Relaxed structures from a DFT study of Cp adsorbed on Rh(111) precovered with 9.9 O per nm²

They can include metastable forms and reference structures, such as a clean host or a free molecule. Learned potentials proposed many of the starting structures, and made any amorphous part.

A slab (C5H5O10Rh64), relaxed in rev-vdW-DF2 with the first 32 atoms held:
84
Lattice="10.7803 0 0 -5.3901 9.336 0 0 0 22.5" pbc="T T F"
Rh 0 1.556 6
Rh 2.695 1.556 6
Rh 5.39 1.556 6
Rh 8.085 1.556 6
Rh -1.347 3.89 6
Rh 1.347 3.89 6
Rh 4.043 3.89 6
Rh 6.738 3.89 6
Rh -2.695 6.224 6
Rh 0 6.224 6
Rh 2.695 6.224 6
Rh 5.39 6.224 6
Rh -4.043 8.558 6
Rh -1.348 8.558 6
Rh 1.348 8.558 6
Rh 4.043 8.558 6
Rh 1.347 0.778 8.2
Rh 4.043 0.778 8.2
Rh 6.738 0.778 8.2
Rh 9.433 0.778 8.2
Rh 0 3.112 8.2
Rh 2.695 3.112 8.2
Rh 5.39 3.112 8.2
Rh 8.085 3.112 8.2
Rh -1.347 5.446 8.2
Rh 1.347 5.446 8.2
Rh 4.043 5.446 8.2
Rh 6.738 5.446 8.2
Rh -2.695 7.78 8.2
Rh 0 7.78 8.2
Rh 2.695 7.78 8.2
Rh 5.39 7.78 8.2
Rh 0.004 0.002 10.347
Rh 2.688 0.005 10.384
Rh 5.386 0.006 10.38
Rh 8.091 0.006 10.371
Rh 1.348 2.319 10.385
Rh 4.05 2.341 10.383
Rh 6.729 2.34 10.375
Rh 9.432 2.325 10.377
Rh 0.001 4.667 10.375
Rh 2.696 4.665 10.384
Rh 5.388 4.657 10.38
Rh 8.08 4.667 10.378
Rh -1.346 7.001 10.376
Rh 1.346 7 10.372
Rh 4.054 7.004 10.373
Rh 6.732 7.001 10.377
Rh 4.075 8.585 12.544
Rh 2.678 1.551 12.593
Rh 8.098 1.556 12.577
Rh -1.299 3.871 12.587
Rh 1.285 3.865 12.581
Rh 5.392 6.248 12.581
Rh -2.688 6.281 12.586
Rh 2.674 6.282 12.581
Rh -1.397 8.525 12.591
Rh 1.379 8.524 12.586
Rh -0.007 1.496 12.686
Rh -4.098 8.586 12.686
Rh 5.394 1.511 12.816
Rh 3.996 3.931 12.829
Rh 6.765 3.914 12.795
Rh -0.007 6.225 12.862
O 3.943 0.681 13.879
O 6.863 0.672 13.876
O 2.551 3.082 13.876
O 8.209 3.087 13.866
O -0.006 4.529 13.938
O 4.006 5.624 13.876
O 6.775 5.576 13.868
O -1.474 7.074 13.943
O 1.46 7.076 13.935
O 5.387 3.118 13.957
C 9.946 0.878 14.749
C 5.716 8.181 14.748
C 4.371 8.76 14.656
C 0.557 1.173 14.793
C -4.101 9.229 14.791
H 9.165 1.566 15.066
H 5.911 7.159 15.067
H 3.498 8.262 15.089
H 0.985 2.104 15.165
H -3.083 9.122 15.166

A slab (C5H5O10Rh64), relaxed in rev-vdW-DF2 with the first 32 atoms held:
84
Lattice="10.7803 0 0 -5.3901 9.336 0 0 0 22.5" pbc="T T F"
Rh 0 1.556 6
Rh 2.695 1.556 6
Rh 5.39 1.556 6
Rh 8.085 1.556 6
Rh -1.347 3.89 6
Rh 1.347 3.89 6
Rh 4.043 3.89 6
Rh 6.738 3.89 6
Rh -2.695 6.224 6
Rh 0 6.224 6
Rh 2.695 6.224 6
Rh 5.39 6.224 6
Rh -4.043 8.558 6
Rh -1.348 8.558 6
Rh 1.348 8.558 6
Rh 4.043 8.558 6
Rh 1.347 0.778 8.2
Rh 4.043 0.778 8.2
Rh 6.738 0.778 8.2
Rh 9.433 0.778 8.2
Rh 0 3.112 8.2
Rh 2.695 3.112 8.2
Rh 5.39 3.112 8.2
Rh 8.085 3.112 8.2
Rh -1.347 5.446 8.2
Rh 1.347 5.446 8.2
Rh 4.043 5.446 8.2
Rh 6.738 5.446 8.2
Rh -2.695 7.78 8.2
Rh 0 7.78 8.2
Rh 2.695 7.78 8.2
Rh 5.39 7.78 8.2
Rh 5.391 0.01 10.348
Rh 8.074 4.663 10.349
Rh -1.34 2.323 10.379
Rh 1.349 2.325 10.381
Rh 4.051 2.34 10.382
Rh 6.734 2.335 10.378
Rh 0.004 4.657 10.371
Rh 2.701 4.667 10.353
Rh 5.389 4.658 10.385
Rh -4.045 7.011 10.396
Rh -1.354 7.006 10.378
Rh 1.362 7.006 10.376
Rh 4.051 7.011 10.396
Rh -2.699 9.334 10.388
Rh 2.709 9.333 10.388
Rh 5.39 9.332 10.37
Rh -0.008 1.537 12.564
Rh 2.651 1.535 12.57
Rh 8.114 1.536 12.57
Rh -1.312 3.865 12.614
Rh 1.301 3.854 12.613
Rh -0.01 6.23 12.632
Rh -2.72 6.281 12.621
Rh 2.714 6.283 12.617
Rh 5.383 6.268 12.58
Rh -1.407 8.543 12.621
Rh 1.391 8.54 12.619
Rh -4.083 8.583 12.695
Rh 4.072 8.583 12.693
Rh 5.381 1.533 12.811
Rh 6.765 3.904 12.843
Rh 3.995 3.904 12.864
O -1.366 5.441 13.815
O 1.359 5.44 13.801
O -0.004 7.795 13.818
O 3.913 0.711 13.867
O 6.854 0.71 13.863
O 2.524 3.012 13.89
O 8.24 3.018 13.878
O 4.041 5.602 13.89
O 6.727 5.596 13.882
O 5.388 3.105 13.978
C -0.012 1.174 14.674
C 1.16 0.297 14.761
C 9.601 0.292 14.764
C -4.662 8.277 14.804
C 4.646 8.275 14.806
H 2.142 0.637 15.08
H 8.616 0.628 15.081
H -0.014 2.175 15.116
H -4.067 7.446 15.181
H 4.055 7.441 15.183

A slab (O10Rh64), relaxed in rev-vdW-DF2 with the first 32 atoms held:
74
Lattice="10.7803 0 0 -5.3901 9.336 0 0 0 22.5" pbc="T T F"
Rh 0 1.556 6
Rh 2.695 1.556 6
Rh 5.39 1.556 6
Rh 8.085 1.556 6
Rh -1.347 3.89 6
Rh 1.347 3.89 6
Rh 4.043 3.89 6
Rh 6.738 3.89 6
Rh -2.695 6.224 6
Rh 0 6.224 6
Rh 2.695 6.224 6
Rh 5.39 6.224 6
Rh -4.043 8.558 6
Rh -1.348 8.558 6
Rh 1.348 8.558 6
Rh 4.043 8.558 6
Rh 1.347 0.778 8.2
Rh 4.043 0.778 8.2
Rh 6.738 0.778 8.2
Rh 9.433 0.778 8.2
Rh 0 3.112 8.2
Rh 2.695 3.112 8.2
Rh 5.39 3.112 8.2
Rh 8.085 3.112 8.2
Rh -1.347 5.446 8.2
Rh 1.347 5.446 8.2
Rh 4.043 5.446 8.2
Rh 6.738 5.446 8.2
Rh -2.695 7.78 8.2
Rh 0 7.78 8.2
Rh 2.695 7.78 8.2
Rh 5.39 7.78 8.2
Rh -0.001 0.001 10.335
Rh 2.707 0.004 10.372
Rh 5.39 0.012 10.354
Rh 8.076 0.004 10.37
Rh 1.359 2.34 10.374
Rh 4.055 2.341 10.402
Rh 6.727 2.34 10.398
Rh 9.425 2.339 10.369
Rh 0.004 4.66 10.372
Rh 2.701 4.664 10.357
Rh 5.39 4.653 10.402
Rh 8.075 4.662 10.354
Rh -1.349 7.003 10.372
Rh 1.356 7.003 10.371
Rh 4.044 6.989 10.374
Rh 6.741 6.989 10.372
Rh -0.006 1.507 12.505
Rh -4.092 8.586 12.508
Rh 4.082 8.587 12.505
Rh 2.613 1.52 12.636
Rh 8.148 1.52 12.632
Rh -1.315 3.85 12.616
Rh 1.301 3.839 12.614
Rh -0.012 6.231 12.63
Rh -2.725 6.285 12.616
Rh 2.716 6.289 12.614
Rh 5.381 6.313 12.636
Rh -1.415 8.553 12.616
Rh 1.398 8.55 12.616
Rh 5.379 1.529 12.86
Rh 4.001 3.914 12.884
Rh 6.755 3.913 12.862
O -1.369 5.441 13.803
O 1.359 5.44 13.788
O -0.006 7.801 13.803
O 3.867 0.682 13.9
O 6.901 0.68 13.896
O 2.51 3.017 13.908
O 8.252 3.019 13.896
O 6.733 5.647 13.9
O 4.033 5.654 13.909
O 5.388 3.113 14.001
